Computed properties of Rb4HCl3 (P4/mmm)

The formula and the starting structure were drawn at random, so another structure may well be more stable.

Structure relaxed by PBEsol in the program Quantum ESPRESSO. Also run on that structure: the hybrid PBE0@PBE (GPAW) and PBE+D3 (VASP). Relaxed separately: the machine-learned potential PET-MAD-S 1.6.

Computing times, on virtual CPUs of a shared server
Method | k-points | One run
PBEsol (Quantum ESPRESSO) | 6×6×2 | 89 s on 2 CPUs
PBE+D3 (VASP) | 6×6×2 | not given
PBE0@PBE (GPAW) | 3×3×1 | not given
PET-MAD-S 1.6 | n/a | under 1 s on 1 CPU
One run is the wall time to compute the 8-atom cell from scratch, at fixed geometry with those k-points, plus any analysis of its bands, orbitals and charges, which differs between methods.

The PBE0@PBE k-mesh misses a band edge, which was reached by a step of 0.44 eV along the PBEsol bands.

Property | Method and value
Band gap (eV) | PBEsol gives 3.10, PBE0@PBE gives 5.01, PBE+D3 gives 3.28
Formation energy (eV/atom) | PBEsol gives −1.532, PET-MAD-S 1.6 gives −1.730
Volume per atom (Å³) | PBEsol gives 33.56, PET-MAD-S 1.6 gives 34.75
Bulk modulus (GPa) | PET-MAD-S 1.6 gives 15
Harmonic-mean electron mass (m_e) | PBE+D3 gives 0.513
Harmonic-mean hole mass (m_e) | PBE+D3 gives 1.93
Shear modulus (GPa) | PET-MAD-S 1.6 gives 9
Highest TO phonon at Γ (cm⁻¹) | PBEsol gives 534, PET-MAD-S 1.6 gives 553

In PBEsol the gap is indirect; the valence edge is mainly H s.

At 0 K, PBEsol finds no imaginary vibration at the zone centre.

The crystal is tetragonal (P4/mmm). Its primitive cell in extended XYZ format, in Å:
8
Lattice="4.5729 0 0 0 4.5729 0 0 0 12.8403" pbc="T T T"
H 2.286 2.286 6.42
Cl 0 0 3.245
Cl 0 0 9.596
Cl 2.286 2.286 0
Rb 2.286 2.286 9.508
Rb 0 0 6.42
Rb 2.286 2.286 3.332
Rb 0 0 0